Relaxed structures: P41212 SiO2(100) on I-42d CuInS2(101)

3 cells of SiO2(100) on 3 of CuInS2(101), with [001] along [11-1]; the film is strained by +1.5% and −1.2% in the plane and +0.0% along its normal. The learned potential PET-MAD placed the film on the substrate, for up to three pairs of terminations. DFT then relaxed up to 6 Å on each side of the interface, with the rest of the substrate held and the rest of the film rigid, and the same atoms of each slab alone.

The interface (Cu30In30O96S60Si48), relaxed in r2SCAN+rVV10:
264
Lattice="-2.7485 6.1944 0 -13.7427 -6.1944 0 0 0 57.6" pbc="T T F"
S -12.39 -0.529 7.048
S -6.893 -0.529 7.048
S -1.396 -0.528 7.048
S -14.881 -2.906 8.248
S -9.383 -2.906 8.248
S -6.635 3.288 8.248
In -13.353 1.217 8.332
In -7.856 1.217 8.332
In -2.358 1.217 8.332
In -10.977 -1.175 8.913
In -5.48 -1.175 8.913
In -2.731 5.019 8.913
S -12.477 -5.368 9.83
S -9.729 0.827 9.83
S -4.232 0.827 9.83
Cu -13.845 -3.522 10.188
Cu -8.348 -3.522 10.188
Cu -5.6 2.672 10.188
S -12.506 -1.733 10.832
S -7.009 -1.733 10.832
S -4.26 4.461 10.832
Cu -13.725 0.115 11.434
Cu -8.227 0.115 11.434
Cu -2.73 0.115 11.434
S -9.634 -4.272 11.944
S -6.885 1.922 11.944
S -1.388 1.922 11.944
In -10.994 -2.343 12.692
In -5.497 -2.343 12.692
In -2.749 3.852 12.692
S -14.957 -0.489 13.307
S -9.46 -0.489 13.307
S -3.963 -0.489 13.307
In -13.743 -4.83 13.923
In -10.994 1.364 13.923
In -5.497 1.364 13.923
S -12.368 -2.906 14.682
S -6.871 -2.906 14.682
S -4.123 3.289 14.682
Cu -13.743 -1.123 15.155
Cu -8.246 -1.123 15.155
Cu -2.748 -1.123 15.155
S -12.528 0.73 15.771
S -7.031 0.73 15.771
S -1.534 0.73 15.771
Cu -10.994 -3.611 16.386
Cu -8.246 2.584 16.386
Cu -2.749 2.584 16.386
S -15.117 -1.828 16.859
S -9.62 -1.828 16.859
S -4.123 -1.828 16.859
In -13.743 -6.098 17.618
In -10.994 0.097 17.618
In -5.497 0.096 17.618
S -12.209 -4.244 18.234
S -9.46 1.95 18.234
S -3.963 1.95 18.234
In -13.743 -2.391 18.849
In -8.246 -2.391 18.849
In -5.497 3.803 18.849
S -12.368 -0.467 19.608
S -6.871 -0.467 19.608
S -1.374 -0.467 19.608
Cu -10.994 -4.878 20.081
Cu -8.246 1.316 20.081
Cu -2.749 1.316 20.081
S -9.78 -3.025 20.697
S -7.031 3.17 20.697
S -1.534 3.17 20.697
Cu -10.994 -1.171 21.313
Cu -5.497 -1.171 21.313
Cu -2.749 5.023 21.313
S -15.117 0.611 21.785
S -9.62 0.611 21.785
S -4.123 0.611 21.785
In -13.743 -3.659 22.544
In -8.246 -3.659 22.544
In -5.497 2.536 22.544
S -12.209 -1.805 23.16
S -6.712 -1.805 23.16
S -3.963 4.389 23.16
In -13.743 0.048 23.776
In -8.246 0.048 23.776
In -2.749 0.048 23.776
S -9.62 -4.222 24.535
S -6.871 1.973 24.535
S -1.374 1.973 24.535
Cu -10.994 -2.439 25.007
Cu -5.497 -2.439 25.007
Cu -2.749 3.755 25.007
S -15.277 -0.586 25.623
S -9.78 -0.586 25.623
S -4.282 -0.586 25.623
Cu -13.673 -4.881 26.161
Cu -5.546 1.236 26.307
Cu -10.953 1.329 26.262
S -12.43 -3.054 26.685
S -4.043 2.935 26.752
S -9.461 2.971 26.869
In -8.24 -1.354 27.438
In -13.714 -1.07 27.45
In -5.451 4.869 27.364
S -1.207 0.597 27.898
S -12.383 0.935 28.128
S -6.74 0.526 28.165
In -11.195 -3.451 28.805
In -2.597 2.452 28.759
S -10.215 -1.163 29.11
In -8.145 2.417 29.086
S -15.054 -1.721 29.416
Cu -5.054 -0.17 29.373
S -6.532 4.177 29.424
Cu -13.469 -6.071 29.452
Cu -8.737 -2.228 30.088
Cu -11.742 0.306 30.135
S -12.811 -4.266 30.585
S -3.487 0.939 30.67
S -10.122 2.509 30.675
Cu -5.421 1.528 31.201
Cu -14.477 -3.052 31.256
O -7.102 2.066 31.644
O -11.644 -0.223 31.918
O -2.24 3.711 32.182
O -1.188 -0.38 32.413
Si -2.791 -0.326 32.395
O -6.137 4.385 32.546
Si -12.005 -4.704 32.567
O -10.434 -4.398 32.658
Si -7.354 -2.985 32.76
O -15.149 -0.025 32.9
Si -7.122 3.115 32.856
O -5.871 -2.47 33.037
Si -2.586 5.021 32.976
Si -11.89 0.838 33.057
O -8.31 -1.777 33.267
O -12.837 -3.629 33.43
O -10.62 1.835 33.4
O -3.48 0.632 33.471
O -6.796 2.483 34.315
O -12.229 0.257 34.526
O -2.816 4.668 34.559
Si -8.621 -1.296 34.81
Si -13.27 -3.439 34.98
O -10.217 -1.429 35.017
O -8.141 0.242 35.023
Si -3.989 0.777 34.989
O -14.87 -3.592 35.051
O -5.541 0.395 35.172
Si -6.906 1.244 35.353
O -3.731 2.309 35.404
O -12.802 -2.011 35.526
Si -11.66 -0.882 35.499
Si -2.502 3.359 35.46
O -12.467 -4.544 35.83
O -7.832 -2.287 35.831
O -3.146 -0.299 35.825
O -7.018 1.783 36.878
O -11.511 -0.331 37.002
O -2.362 3.799 37
Si -12.006 -4.729 37.366
Si -7.425 -2.665 37.366
Si -2.844 -0.6 37.366
O -10.421 -4.5 37.565
O -5.841 -2.436 37.565
O -1.26 -0.371 37.565
O -15.135 -0.066 37.715
O -10.555 1.999 37.715
O -5.974 4.064 37.715
Si -11.777 0.961 37.916
Si -7.196 3.026 37.916
Si -2.615 5.091 37.916
O -12.819 -3.702 38.308
O -8.238 -1.637 38.308
O -3.657 0.427 38.308
O -11.806 0.47 39.451
O -7.225 2.535 39.451
O -2.644 4.6 39.451
Si -13.196 -3.392 39.844
Si -8.615 -1.327 39.844
Si -4.034 0.738 39.844
O -14.781 -3.619 40.042
O -10.2 -1.554 40.042
O -5.619 0.51 40.042
O -12.815 -1.861 40.193
O -8.234 0.203 40.193
O -3.653 2.268 40.193
Si -11.594 -0.822 40.394
Si -7.013 1.242 40.394
Si -2.432 3.307 40.394
O -12.382 -4.418 40.785
O -7.801 -2.353 40.785
O -3.22 -0.289 40.785
O -11.563 -0.332 41.929
O -6.982 1.733 41.929
O -2.402 3.797 41.929
Si -12.006 -4.729 42.321
Si -7.425 -2.665 42.321
Si -2.844 -0.6 42.321
O -10.421 -4.5 42.52
O -5.841 -2.436 42.52
O -1.26 -0.371 42.52
O -15.135 -0.066 42.67
O -10.555 1.999 42.67
O -5.974 4.064 42.67
Si -11.777 0.961 42.871
Si -7.196 3.026 42.871
Si -2.615 5.091 42.871
O -12.819 -3.702 43.263
O -8.238 -1.637 43.263
O -3.657 0.427 43.263
O -11.806 0.47 44.406
O -7.225 2.535 44.406
O -2.644 4.6 44.406
Si -13.196 -3.392 44.799
Si -8.615 -1.327 44.799
Si -4.034 0.738 44.799
O -14.781 -3.619 44.997
O -10.2 -1.554 44.997
O -5.619 0.51 44.997
O -12.815 -1.861 45.148
O -8.234 0.203 45.148
O -3.653 2.268 45.148
Si -11.594 -0.822 45.349
Si -7.013 1.242 45.349
Si -2.432 3.307 45.349
O -12.382 -4.418 45.74
O -7.801 -2.353 45.74
O -3.22 -0.289 45.74
O -11.6 -0.341 46.896
O -7.019 1.724 46.896
O -2.438 3.788 46.896
Si -12.059 -4.708 47.296
Si -7.478 -2.644 47.296
Si -2.897 -0.579 47.296
O -10.468 -4.5 47.539
O -5.887 -2.435 47.539
O -1.306 -0.37 47.539
O -15.173 -0.064 47.593
O -10.592 2.001 47.593
O -6.011 4.066 47.593
Si -11.806 0.983 47.809
Si -7.225 3.048 47.809
Si -2.644 5.112 47.809
O -12.925 -3.677 48.183
O -8.344 -1.613 48.183
O -3.763 0.452 48.183
O -11.736 0.373 49.336
O -7.155 2.438 49.336
O -2.574 4.503 49.336
Si -12.998 -3.666 49.848
Si -8.417 -1.601 49.848
Si -11.504 -1.096 49.841
Si -3.836 0.464 49.848
Si -6.923 0.969 49.841
Si -2.343 3.033 49.841
O -14.659 -3.695 50.149
O -12.741 -1.999 50.131
O -10.078 -1.63 50.149
O -8.16 0.066 50.131
O -5.497 0.434 50.149
O -3.579 2.131 50.131
O -12.14 -4.695 50.57
O -7.559 -2.631 50.57
O -2.978 -0.566 50.57
